Relaxed point defects in CdZn2Sn3O9 (P3c1)

Each is one defect in a periodic cell, named by the atoms that it adds and removes. Nearby atoms may have rearranged, and its site needn't be the most stable one. Unless it was free, the lattice is the bulk crystal's, which may come from another functional.

One interstitial Zn atom (Cd8O72Sn24Zn17, charge +2), loosely relaxed in r2SCAN:
121
Lattice="10.7169 0 0 5.3585 9.2811 0 0 0 14.0609" pbc="T T T"
Sn 8.065 4.631 0.004
Sn 13.394 4.646 0.003
Sn 5.365 9.271 0.012
Sn 10.716 9.253 0.005
O 4.535 1.566 1
O 10.005 1.62 1.02
O 7.09 3.122 0.994
O 9.84 4.471 1.022
O 4.47 4.557 0.996
O 12.644 6.263 1.022
O 9.69 7.795 1.021
O 15.027 7.828 1.015
O 7.137 9.076 1.021
O 12.413 3.187 1.06
O 7.293 6.211 1.059
O 12.467 9.136 1.067
Zn 2.631 1.494 1.661
Zn 8.106 1.512 1.662
Zn 5.36 6.242 1.654
Zn 10.725 6.177 1.694
Sn 5.365 3.082 2.035
Sn 10.725 3.091 2.31
Sn 8.053 7.72 2.311
Sn 13.398 7.719 2.312
O 3.271 0.12 3.334
O 8.61 0.11 3.329
O 1.18 1.765 3.325
O 8.982 2.747 3.332
O 3.849 6.378 3.332
O 6.318 7.373 3.324
O 6.414 1.831 3.405
O 3.767 2.808 3.413
O 5.933 4.614 3.405
O 11.269 4.73 3.364
O 9.201 6.429 3.363
O 11.706 7.373 3.365
Cd 13.363 4.64 3.789
Cd 8.08 4.658 3.786
Cd 10.736 9.231 3.783
Cd 5.372 9.273 3.819
Zn 5.383 3.089 4.641
Sn 2.67 1.522 4.759
Sn 8.073 1.524 4.758
Sn 5.363 6.204 4.755
Sn 10.725 6.177 4.779
O 1.654 0.041 5.721
O 6.997 0.075 5.732
O 9.862 1.391 5.722
O 1.947 3.175 5.733
O 9.668 4.683 5.726
O 7.154 5.999 5.731
O 12.546 6.011 5.727
O 4.588 7.823 5.721
O 9.957 7.838 5.728
O 4.5 1.483 5.776
O 7.189 3.129 5.77
O 4.413 4.637 5.773
Zn 10.739 3.092 6.31
Zn 8.042 7.709 6.309
Zn 13.394 7.732 6.305
Zn 5.353 3.083 6.933
Sn 5.367 9.271 7.044
Sn 2.676 4.634 7.059
Sn 8.049 4.636 7.057
Sn 10.727 9.263 7.06
O 11.475 1.627 8.027
O 11.6 4.464 8.028
O 14.174 6.247 8.045
O 8.8 6.274 8.029
O 6.407 7.802 8.026
O 11.77 7.795 8.03
O 8.942 9.134 8.05
O 14.292 9.106 8.028
O 9.055 3.158 8.05
O 6.089 1.595 8.164
O 3.709 3.206 8.167
O 6.292 4.454 8.161
Zn 2.666 1.532 8.74
Zn 8.061 1.526 8.738
Zn 5.368 6.197 8.737
Zn 10.724 6.179 8.729
Sn 10.721 3.08 9.34
Sn 8.042 7.729 9.34
Sn 13.409 7.726 9.339
Sn 5.367 3.083 9.544
O 2.107 0.102 10.362
O 7.484 0.108 10.366
O 9.58 1.753 10.364
O 1.728 2.738 10.368
O 10.164 4.738 10.365
O 6.885 6.405 10.364
O 12.254 6.412 10.365
O 4.414 7.397 10.36
O 9.756 7.385 10.367
O 4.235 1.732 10.469
O 7.103 2.78 10.469
O 4.761 4.739 10.467
Cd 13.358 4.631 10.866
Cd 8.071 4.67 10.868
Cd 10.747 9.23 10.868
Cd 5.366 9.271 10.851
Sn 2.662 1.516 11.806
Sn 8.075 1.524 11.804
Sn 5.363 6.209 11.802
Sn 10.726 6.177 11.783
O 3.714 0.042 12.765
O 9.079 0.046 12.778
O 0.879 1.385 12.779
O 6.259 1.368 12.77
O 3.437 3.166 12.771
O 8.825 3.172 12.764
O 6.407 4.714 12.768
O 11.754 4.697 12.765
O 3.561 6.032 12.762
O 8.93 6.026 12.766
O 6.137 7.818 12.777
O 11.493 7.807 12.767
Zn 5.369 3.085 12.984
Zn 10.723 3.091 13.313
Zn 8.049 7.72 13.313
Zn 13.401 7.717 13.314

One interstitial Sn atom (Cd8O72Sn25Zn16, charge +4), loosely relaxed in r2SCAN:
121
Lattice="10.7169 0 0 5.3585 9.2811 0 0 0 14.0609" pbc="T T T"
Sn 0 0 0.037
Sn 8.122 4.689 0.056
Sn 13.315 4.687 0.055
Sn 10.719 9.184 0.057
O 9.97 1.65 1.001
O 12.401 3.166 1.041
O 9.872 4.474 1.025
O 7.262 6.242 1.039
O 12.624 6.307 1.027
O 9.658 7.775 1.025
O 15.021 7.806 1.001
O 7.162 9.103 1.003
O 12.494 9.149 1.041
O 4.671 1.619 1.157
O 6.982 3.232 1.155
O 4.43 4.424 1.153
Zn 2.629 1.525 1.767
Zn 8.082 1.511 1.767
Zn 5.367 6.239 1.766
Zn 10.718 6.186 1.775
Sn 10.721 3.081 2.343
Sn 8.028 7.737 2.343
Sn 13.407 7.739 2.344
Sn 5.359 3.092 2.724
O 3.249 0.142 3.335
O 8.971 2.74 3.335
O 3.861 6.394 3.335
O 8.628 0.107 3.357
O 6.512 1.689 3.448
O 1.141 1.755 3.358
O 11.261 4.742 3.367
O 6.001 4.791 3.447
O 9.198 6.437 3.364
O 6.311 7.414 3.358
O 11.697 7.379 3.366
O 3.569 2.797 3.45
Cd 8.12 4.651 3.892
Cd 13.347 4.702 3.892
Cd 10.688 9.205 3.892
Cd 5.36 9.28 3.872
Sn 2.641 1.533 4.819
Sn 8.071 1.516 4.818
Sn 5.37 6.227 4.818
Sn 10.719 6.186 4.799
O 4.474 1.38 5.745
O 7.288 3.18 5.744
O 4.322 4.715 5.745
O 1.645 0.049 5.777
O 7.011 0.042 5.756
O 9.853 1.395 5.777
O 1.895 3.188 5.758
O 9.697 4.701 5.767
O 7.177 6.045 5.755
O 12.517 6.041 5.766
O 4.583 7.831 5.775
O 9.944 7.814 5.766
Zn 5.363 3.091 6.037
Zn 10.723 3.095 6.323
Zn 8.04 7.727 6.327
Zn 13.394 7.733 6.327
Sn 13.378 4.646 7.055
Sn 8.056 4.655 7.054
Sn 5.361 9.278 7.075
Sn 10.723 9.258 7.054
O 6.207 1.58 8.013
O 3.631 3.117 8.015
O 6.249 4.576 8.014
O 11.444 1.627 8.079
O 9.037 3.204 8.118
O 11.621 4.486 8.092
O 14.141 6.224 8.117
O 8.796 6.257 8.091
O 6.407 7.832 8.078
O 11.743 7.815 8.087
O 8.976 9.133 8.118
O 14.304 9.093 8.077
Zn 2.624 1.502 8.689
Zn 8.111 1.515 8.683
Zn 10.719 6.187 8.731
Zn 5.35 6.252 8.696
Sn 5.363 3.089 9.006
Sn 10.737 3.1 9.361
Sn 8.034 7.713 9.362
Sn 13.381 7.748 9.361
O 2.117 0.103 10.378
O 7.446 0.158 10.391
O 4.314 1.821 10.424
O 9.566 1.785 10.379
O 1.768 2.754 10.398
O 6.972 2.829 10.434
O 4.775 4.644 10.413
O 10.197 4.734 10.422
O 6.86 6.371 10.399
O 12.235 6.465 10.422
O 4.388 7.4 10.382
O 9.717 7.366 10.425
Cd 8.105 4.659 10.775
Cd 13.341 4.688 10.77
Cd 10.702 9.214 10.78
Cd 10.716 0.004 10.859
Zn 5.339 3.11 11.529
Sn 2.656 1.502 11.786
Sn 8.082 1.55 11.785
Sn 5.332 6.232 11.787
Sn 10.718 6.187 11.824
O 3.754 0.094 12.791
O 9.068 0.074 12.774
O 0.888 1.392 12.777
O 8.757 3.204 12.79
O 11.761 4.673 12.765
O 3.563 5.983 12.79
O 8.886 6.041 12.766
O 6.121 7.819 12.776
O 11.508 7.846 12.766
O 6.215 1.549 12.862
O 3.601 3.122 12.856
O 6.26 4.604 12.857
Zn 10.695 3.07 13.358
Zn 13.429 7.73 13.359
Zn 8.029 7.764 13.359
Sn 5.363 3.089 13.993

O in place of one Cd atom (Cd7O73Sn24Zn16, charge +2), loosely relaxed in r2SCAN:
120
Lattice="10.7169 0 0 5.3585 9.2811 0 0 0 14.0609" pbc="T T T"
Sn 8.03 4.682 0.031
Sn 5.356 9.269 0.018
Sn 5.403 0.004 0.053
O 15.015 7.724 0.913
O 9.935 1.61 1.005
O 6.99 3.227 1.047
O 12.339 3.151 0.993
O 4.45 4.409 1.006
O 12.592 6.199 0.993
O 9.726 7.81 1.019
O 7.185 9.131 0.959
O 4.629 1.597 1.098
O 9.781 4.461 1.054
O 7.238 6.284 1.125
O 12.549 9.156 1.159
Zn 8.025 1.633 1.612
Zn 5.302 6.1 1.608
Zn 2.689 1.575 1.742
Zn 10.688 6.152 1.688
Sn 13.405 7.607 2.217
Sn 10.713 3.055 2.314
Sn 8.061 7.797 2.256
Sn 5.389 3.096 2.371
O 5.239 9.027 3.13
O 6.637 1.717 3.338
O 1.244 1.798 3.274
O 9.004 2.685 3.342
O 5.96 4.849 3.33
O 11.238 4.765 3.325
O 3.806 6.293 3.285
O 3.261 0.091 3.356
O 3.694 2.742 3.406
O 9.128 6.473 3.358
O 11.743 7.437 3.362
O 6.004 7.774 3.371
O 14.673 8.983 3.494
Cd 5.371 0.027 3.843
Cd 8.068 4.636 3.826
Cd 13.332 4.563 3.88
Sn 2.618 1.482 4.791
Sn 5.255 6.193 4.813
Sn 10.713 6.211 4.753
Sn 8.097 1.633 4.864
O 7.061 0.083 5.668
O 4.476 1.378 5.725
O 1.901 3.167 5.738
O 7.237 3.247 5.726
O 4.289 4.677 5.74
O 9.646 4.733 5.71
O 12.503 6.009 5.732
O 7.115 6.084 5.669
O 9.978 7.844 5.729
O 1.689 0.04 5.829
O 9.834 1.467 5.827
O 4.523 7.738 5.868
Zn 5.326 3.082 6.315
Zn 10.719 3.153 6.337
Zn 8.063 7.723 6.315
Zn 13.339 7.719 6.335
Sn 5.362 0.017 7.044
Sn 8.014 4.681 7.045
Sn 5.357 9.28 7.003
Sn 13.383 4.63 7.064
O 6.139 1.648 8.021
O 3.71 3.157 8.042
O 6.236 4.506 8.039
O 11.578 4.481 8.027
O 8.79 6.316 8.005
O 11.781 7.818 8
O 11.465 1.615 8.084
O 9.039 3.217 8.068
O 14.13 6.227 8.109
O 6.37 7.826 8.084
O 8.97 9.139 8.092
O 14.298 9.142 8.073
Zn 2.664 1.542 8.731
Zn 8.048 1.561 8.731
Zn 5.35 6.207 8.727
Zn 10.713 6.206 8.73
Sn 5.359 3.104 9.333
Sn 10.708 3.102 9.343
Sn 8.034 7.751 9.341
Sn 13.403 7.753 9.346
O 2.111 0.115 10.394
O 7.441 0.122 10.38
O 4.209 1.783 10.367
O 9.553 1.789 10.382
O 1.712 2.783 10.383
O 7.057 2.772 10.391
O 4.791 4.76 10.365
O 10.135 4.774 10.361
O 6.903 6.406 10.372
O 12.24 6.434 10.375
O 4.386 7.422 10.41
O 9.753 7.412 10.382
Cd 10.716 0.019 10.847
Cd 13.398 4.656 10.842
Cd 5.342 0.013 10.895
Cd 8.04 4.634 10.876
Sn 2.676 1.559 11.795
Sn 8.028 1.563 11.797
Sn 5.369 6.188 11.782
Sn 10.712 6.199 11.799
O 3.56 5.986 12.74
O 3.762 0.101 12.767
O 9.07 0.08 12.762
O 0.872 1.382 12.76
O 6.271 1.41 12.838
O 3.455 3.169 12.767
O 8.787 3.204 12.779
O 6.392 4.732 12.797
O 11.729 4.697 12.753
O 8.913 6.072 12.801
O 6.128 7.82 12.767
O 11.515 7.831 12.793
Zn 13.449 7.708 13.165
Zn 10.703 3.079 13.302
Zn 8.046 7.805 13.254
Zn 5.356 3.109 13.362
Sn 2.664 4.604 14.051

O in place of one Cd atom (Cd7O73Sn24Zn16, charge -2), loosely relaxed in r2SCAN:
120
Lattice="10.7169 0 0 5.3585 9.2811 0 0 0 14.0609" pbc="T T T"
Sn 8.058 4.644 0.017
Sn 13.385 4.625 0.026
Sn 10.713 9.262 0.033
Sn 10.687 0.005 0.136
O 9.887 1.759 0.836
O 14.976 7.713 0.903
O 4.601 1.615 1.034
O 6.986 3.173 0.988
O 12.333 3.164 0.979
O 4.459 4.473 1.029
O 9.807 4.455 1.049
O 12.608 6.235 1.028
O 7.31 6.277 0.983
O 9.686 7.808 1.037
O 7.185 9.112 0.975
O 12.498 9.11 1.026
Zn 8.016 1.557 1.645
Zn 2.677 1.56 1.712
Zn 10.686 6.137 1.702
Zn 5.396 6.185 1.721
Sn 5.378 3.082 2.335
Sn 13.425 7.694 2.285
Sn 8.007 7.755 2.348
Sn 10.693 2.954 2.366
O 10.122 0.327 3.08
O 8.633 0.132 3.266
O 6.556 1.745 3.331
O 1.331 1.836 3.265
O 8.945 2.827 3.344
O 3.788 6.37 3.343
O 9.213 6.422 3.342
O 6.332 7.306 3.281
O 3.313 0.073 3.372
O 3.744 2.746 3.433
O 5.918 4.719 3.374
O 11.283 4.701 3.351
O 11.724 7.413 3.365
Cd 2.679 4.571 3.833
Cd 8.012 4.699 3.846
Cd 5.397 0.008 3.854
Sn 2.631 1.477 4.747
Sn 10.739 6.172 4.739
Sn 5.348 6.302 4.722
Sn 8.136 1.555 4.751
O 7.037 0.091 5.718
O 7.279 3.17 5.743
O 4.346 4.759 5.743
O 7.148 6.04 5.744
O 4.471 1.38 5.751
O 1.944 3.165 5.751
O 9.687 4.723 5.758
O 12.512 6.021 5.755
O 4.545 7.777 5.839
O 9.991 7.806 5.753
O 1.735 0.051 5.857
O 9.809 1.49 5.865
Zn 5.344 3.109 6.166
Zn 10.76 3.137 6.321
Zn 8.077 7.705 6.307
Zn 13.368 7.735 6.297
Sn 0.005 0.004 6.97
Sn 5.376 0.015 7.044
Sn 2.706 4.637 7.041
Sn 8.025 4.641 7.045
O 11.617 4.471 8.042
O 8.791 6.282 8.041
O 11.775 7.815 8.032
O 6.137 1.614 8.072
O 11.47 1.618 8.073
O 3.715 3.166 8.056
O 9.035 3.218 8.119
O 6.259 4.497 8.072
O 14.145 6.225 8.114
O 6.38 7.832 8.081
O 8.988 9.132 8.109
O 14.311 9.126 8.074
Zn 2.673 1.54 8.719
Zn 8.06 1.542 8.72
Zn 5.364 6.204 8.72
Zn 10.724 6.189 8.719
Sn 5.363 3.093 9.331
Sn 10.719 3.084 9.349
Sn 8.034 7.744 9.346
Sn 13.414 7.741 9.345
O 2.105 0.108 10.39
O 7.458 0.095 10.395
O 4.215 1.78 10.386
O 9.575 1.762 10.386
O 1.72 2.773 10.392
O 7.066 2.759 10.388
O 4.797 4.743 10.384
O 10.148 4.756 10.36
O 6.908 6.414 10.395
O 12.254 6.415 10.37
O 4.4 7.412 10.403
O 9.765 7.406 10.367
Cd 0.006 0.001 10.937
Cd 5.351 0.007 10.872
Cd 2.69 4.645 10.863
Cd 8.04 4.633 10.856
Sn 2.677 1.543 11.804
Sn 8.037 1.549 11.795
Sn 5.365 6.187 11.802
Sn 10.719 6.186 11.783
O 8.793 3.219 12.718
O 3.541 5.998 12.741
O 3.728 0.054 12.762
O 9.069 0.08 12.781
O 0.889 1.363 12.782
O 6.242 1.387 12.785
O 3.455 3.17 12.778
O 6.393 4.709 12.773
O 11.741 4.699 12.756
O 8.927 6.05 12.764
O 6.095 7.824 12.798
O 11.498 7.812 12.771
Zn 13.424 7.725 13.29
Zn 5.367 3.096 13.36
Zn 10.714 3.079 13.368
Zn 8.012 7.741 13.374

O in place of one Cd atom (Cd7O73Sn24Zn16, charge +1, atomic moments summing to 0.9 μB), loosely relaxed in r2SCAN:
120
Lattice="10.7169 0 0 5.3585 9.2811 0 0 0 14.0609" pbc="T T T"
Sn 8.032 4.683 0.031
Sn 5.356 9.272 0.01
Sn 5.406 0.003 0.052
O 15.021 7.724 0.914
O 9.934 1.605 1.01
O 12.344 3.157 1.003
O 4.445 4.407 1.009
O 12.592 6.197 0.994
O 9.735 7.811 1.025
O 7.183 9.13 0.952
O 4.641 1.594 1.095
O 6.994 3.234 1.057
O 9.781 4.459 1.059
O 7.238 6.28 1.131
O 12.553 9.155 1.161
Zn 8.024 1.634 1.613
Zn 5.303 6.095 1.604
Zn 2.687 1.571 1.717
Zn 10.689 6.15 1.687
Sn 13.407 7.603 2.214
Sn 8.065 7.801 2.25
Sn 10.72 3.05 2.317
Sn 5.383 3.093 2.372
O 5.249 9.034 3.114
O 6.636 1.717 3.341
O 1.21 1.785 3.3
O 8.999 2.694 3.342
O 11.237 4.768 3.325
O 5.955 4.85 3.33
O 3.808 6.301 3.288
O 3.262 0.087 3.354
O 3.686 2.738 3.395
O 9.129 6.473 3.357
O 11.749 7.44 3.366
O 6.014 7.792 3.376
O 14.683 9.007 3.471
Cd 5.368 0.025 3.843
Cd 8.061 4.641 3.826
Cd 13.334 4.561 3.872
Sn 2.612 1.485 4.777
Sn 5.252 6.199 4.815
Sn 10.714 6.21 4.752
Sn 8.096 1.638 4.865
O 7.06 0.085 5.669
O 4.47 1.376 5.723
O 1.905 3.169 5.742
O 7.233 3.249 5.728
O 4.287 4.679 5.741
O 9.645 4.733 5.711
O 12.501 6.01 5.734
O 7.114 6.085 5.67
O 9.978 7.843 5.73
O 1.69 0.046 5.831
O 9.825 1.466 5.832
O 4.527 7.738 5.872
Zn 5.319 3.081 6.332
Zn 10.721 3.148 6.342
Zn 8.059 7.728 6.325
Zn 13.344 7.721 6.34
Sn 5.358 0.02 7.047
Sn 8.011 4.681 7.048
Sn 16.072 9.279 7.005
Sn 13.38 4.631 7.068
O 6.131 1.653 8.018
O 3.712 3.163 8.045
O 6.232 4.504 8.04
O 11.574 4.482 8.027
O 8.784 6.318 8.004
O 11.775 7.824 8.007
O 11.456 1.62 8.08
O 9.036 3.225 8.073
O 14.12 6.227 8.111
O 6.368 7.833 8.092
O 8.966 9.135 8.091
O 14.295 9.14 8.075
Zn 2.663 1.541 8.719
Zn 8.05 1.562 8.724
Zn 5.346 6.209 8.717
Zn 10.712 6.207 8.727
Sn 5.356 3.1 9.345
Sn 10.707 3.099 9.347
Sn 8.029 7.748 9.348
Sn 13.401 7.753 9.35
O 2.113 0.104 10.407
O 7.444 0.112 10.392
O 4.219 1.78 10.376
O 9.561 1.789 10.39
O 1.715 2.781 10.378
O 7.061 2.77 10.388
O 4.792 4.749 10.377
O 10.139 4.766 10.369
O 6.913 6.404 10.384
O 12.245 6.434 10.381
O 4.386 7.418 10.407
O 9.754 7.409 10.38
Cd 10.718 0.016 10.831
Cd 13.399 4.656 10.831
Cd 5.345 0.011 10.885
Cd 8.043 4.632 10.87
Sn 2.682 1.56 11.782
Sn 8.033 1.561 11.789
Sn 5.371 6.184 11.773
Sn 10.716 6.197 11.79
O 3.564 5.985 12.743
O 3.763 0.102 12.77
O 9.069 0.079 12.765
O 0.879 1.385 12.761
O 6.28 1.41 12.843
O 3.453 3.164 12.774
O 8.784 3.202 12.783
O 6.39 4.733 12.807
O 11.727 4.698 12.755
O 8.92 6.074 12.804
O 6.124 7.816 12.766
O 11.515 7.828 12.796
Zn 13.45 7.706 13.153
Zn 8.046 7.805 13.217
Zn 10.702 3.078 13.285
Zn 5.356 3.105 13.358
Sn 2.66 4.601 14.05

O in place of one Cd atom (Cd7O73Sn24Zn16, charge -1, atomic moments summing to 0.9 μB), loosely relaxed in r2SCAN:
120
Lattice="10.7169 0 0 5.3585 9.2811 0 0 0 14.0609" pbc="T T T"
Sn 2.683 4.621 0.007
Sn 8.052 4.653 0.007
Sn 5.356 9.269 0.049
Sn 10.728 9.268 0.04
O 14.983 7.744 0.907
O 4.608 1.61 1.045
O 9.931 1.63 1
O 6.986 3.196 0.999
O 12.343 3.163 0.969
O 9.813 4.445 1.039
O 4.461 4.471 1.029
O 12.586 6.221 0.99
O 7.304 6.269 0.996
O 9.687 7.813 1.031
O 7.176 9.096 0.963
O 12.517 9.142 1.079
Zn 8.016 1.61 1.619
Zn 2.657 1.538 1.717
Zn 5.388 6.183 1.721
Zn 10.675 6.16 1.691
Sn 13.392 7.644 2.23
Sn 5.373 3.075 2.337
Sn 10.738 3.05 2.346
Sn 8 7.749 2.343
O 10.098 0.024 3.335
O 6.613 1.718 3.311
O 1.235 1.779 3.264
O 8.992 2.758 3.346
O 11.31 4.751 3.338
O 3.796 6.375 3.318
O 9.21 6.411 3.329
O 6.3 7.352 3.291
O 3.29 0.08 3.356
O 3.702 2.733 3.398
O 5.93 4.714 3.374
O 11.726 7.441 3.361
O 14.091 9.271 3.446
Cd 8.03 4.672 3.842
Cd 5.372 0.023 3.859
Cd 2.7 4.585 3.863
Sn 2.597 1.482 4.737
Sn 10.736 6.193 4.744
Sn 5.354 6.29 4.735
Sn 8.099 1.604 4.824
O 7.027 0.1 5.719
O 4.459 1.384 5.728
O 1.932 3.178 5.734
O 7.246 3.213 5.74
O 9.678 4.725 5.733
O 4.331 4.758 5.729
O 12.51 6.032 5.748
O 7.154 6.05 5.738
O 9.979 7.823 5.742
O 1.711 0.057 5.844
O 4.545 7.773 5.841
O 9.801 1.491 5.87
Zn 5.311 3.11 6.199
Zn 10.751 3.143 6.326
Zn 8.063 7.722 6.312
Zn 13.368 7.742 6.316
Sn 5.363 0.024 7.044
Sn 10.718 0.006 6.983
Sn 2.694 4.646 7.043
Sn 8.024 4.662 7.051
O 3.715 3.171 8.039
O 11.606 4.477 8.031
O 8.797 6.296 8.035
O 11.77 7.825 8.025
O 6.134 1.629 8.054
O 11.468 1.621 8.075
O 9.035 3.225 8.104
O 6.254 4.508 8.063
O 14.137 6.233 8.108
O 6.378 7.842 8.088
O 8.977 9.137 8.101
O 14.308 9.133 8.076
Zn 2.672 1.546 8.714
Zn 8.056 1.55 8.715
Zn 5.359 6.213 8.709
Zn 10.723 6.198 8.719
Sn 5.364 3.099 9.322
Sn 10.719 3.093 9.342
Sn 8.038 7.747 9.346
Sn 13.406 7.747 9.342
O 2.111 0.111 10.393
O 7.452 0.102 10.393
O 4.219 1.785 10.377
O 9.571 1.774 10.382
O 1.721 2.777 10.384
O 7.066 2.767 10.388
O 4.792 4.746 10.372
O 10.15 4.76 10.363
O 6.914 6.408 10.383
O 12.255 6.422 10.373
O 4.397 7.416 10.398
O 9.767 7.411 10.374
Cd 2.689 4.648 10.848
Cd 0.007 0.009 10.876
Cd 5.348 0.014 10.877
Cd 8.05 4.633 10.852
Sn 2.683 1.549 11.795
Sn 8.036 1.554 11.786
Sn 5.375 6.18 11.78
Sn 10.726 6.192 11.787
O 11.751 4.7 12.747
O 3.562 5.998 12.736
O 3.736 0.067 12.764
O 9.076 0.085 12.766
O 0.882 1.381 12.771
O 6.258 1.39 12.801
O 3.464 3.17 12.771
O 8.808 3.188 12.766
O 6.402 4.704 12.761
O 8.936 6.046 12.768
O 6.117 7.82 12.763
O 11.51 7.822 12.78
Zn 13.443 7.722 13.227
Zn 5.371 3.097 13.358
Zn 10.725 3.086 13.363
Zn 8.032 7.746 13.364

O in place of one Zn atom (Cd8O73Sn24Zn15, charge +2), loosely relaxed in r2SCAN:
120
Lattice="10.7169 0 0 5.3585 9.2811 0 0 0 14.0609" pbc="T T T"
Sn 0.009 0.002 0.026
Sn 5.369 0.01 0.031
Sn 2.693 4.631 0.038
Sn 8.04 4.635 0.031
O 4.611 1.629 1.029
O 9.954 1.609 1.045
O 7.029 3.177 1.046
O 12.382 3.172 1.044
O 9.824 4.481 1.022
O 7.269 6.251 1.031
O 12.652 6.267 1.021
O 9.684 7.815 1.01
O 15.047 7.821 1.028
O 7.139 9.124 1.048
O 12.515 9.125 1.028
O 4.474 4.489 1.051
Zn 10.721 6.187 1.645
Zn 2.689 1.541 1.697
Zn 8.039 1.541 1.689
Zn 5.358 6.191 1.696
Sn 5.37 3.085 2.31
Sn 10.718 3.091 2.295
Sn 8.039 7.727 2.304
Sn 13.399 7.731 2.313
O 6.526 1.762 3.349
O 11.285 4.744 3.335
O 3.833 6.383 3.33
O 9.168 6.391 3.317
O 11.662 7.422 3.307
O 3.241 0.095 3.363
O 8.635 0.083 3.369
O 1.14 1.773 3.359
O 3.652 2.743 3.355
O 9.037 2.759 3.393
O 5.928 4.694 3.417
O 6.322 7.36 3.35
Cd 2.673 4.619 3.744
Cd 5.39 9.254 3.74
Cd 5.35 0.016 3.821
Cd 8.038 4.63 3.825
Sn 10.699 6.204 4.699
Sn 2.668 1.546 4.767
Sn 8.069 1.523 4.752
Sn 5.345 6.147 4.77
O 1.639 0.038 5.737
O 7.002 0.099 5.746
O 7.329 3.161 5.743
O 12.572 3.219 5.688
O 9.657 4.756 5.722
O 12.49 6.072 5.669
O 4.538 7.767 5.707
O 9.98 7.842 5.677
O 4.455 1.425 5.775
O 9.88 1.364 5.785
O 4.281 4.661 5.787
O 7.128 6.035 5.795
Zn 10.648 3.134 6.108
Zn 5.424 3.094 6.199
Zn 8.093 7.712 6.331
Zn 13.344 7.753 6.264
Sn 5.354 0.001 7.043
Sn 13.273 4.714 6.967
Sn 5.357 9.153 6.964
Sn 8.033 4.615 7.07
O 8.925 8.884 7.912
O 1.171 1.862 7.985
O 9.169 3.127 8.003
O 6.156 4.369 7.996
O 11.792 7.817 8.013
O 6.087 1.615 8.068
O 3.302 2.98 8.073
O 11.582 4.578 8.094
O 8.747 6.203 8.119
O 14.136 6.215 8.051
O 6.334 7.811 8.099
O 14.362 9.132 8.059
O 2.486 1.844 8.473
Zn 8.079 1.535 8.732
Zn 5.341 6.131 8.736
Zn 10.681 6.267 8.78
Sn 13.408 7.727 9.339
Sn 5.407 3.02 9.416
Sn 10.726 3.198 9.406
Sn 8.005 7.768 9.37
O 7.487 0.127 10.342
O 9.63 1.763 10.329
O 4.772 4.723 10.315
O 7.17 2.775 10.352
O 10.112 4.805 10.416
O 6.86 6.39 10.357
O 12.241 6.436 10.389
O 4.385 7.378 10.387
O 9.759 7.418 10.367
O 2.084 0.059 10.465
O 4.3 1.796 10.5
O 12.333 2.872 10.557
Cd 8.031 4.673 10.934
Cd 13.41 4.682 10.925
Cd 5.353 9.253 10.903
Cd 10.744 9.27 10.916
Sn 2.683 1.548 11.751
Sn 8.073 1.548 11.788
Sn 5.36 6.184 11.805
Sn 10.722 6.21 11.832
O 3.731 0.083 12.78
O 9.09 0.059 12.755
O 0.899 1.385 12.797
O 6.286 1.395 12.783
O 3.439 3.183 12.787
O 8.829 3.183 12.765
O 6.39 4.685 12.757
O 11.749 4.741 12.811
O 3.57 6.026 12.777
O 8.911 6.046 12.782
O 6.128 7.803 12.794
O 11.502 7.841 12.778
Zn 5.347 3.068 13.295
Zn 10.749 3.097 13.29
Zn 8.048 7.761 13.312
Zn 13.411 7.735 13.353
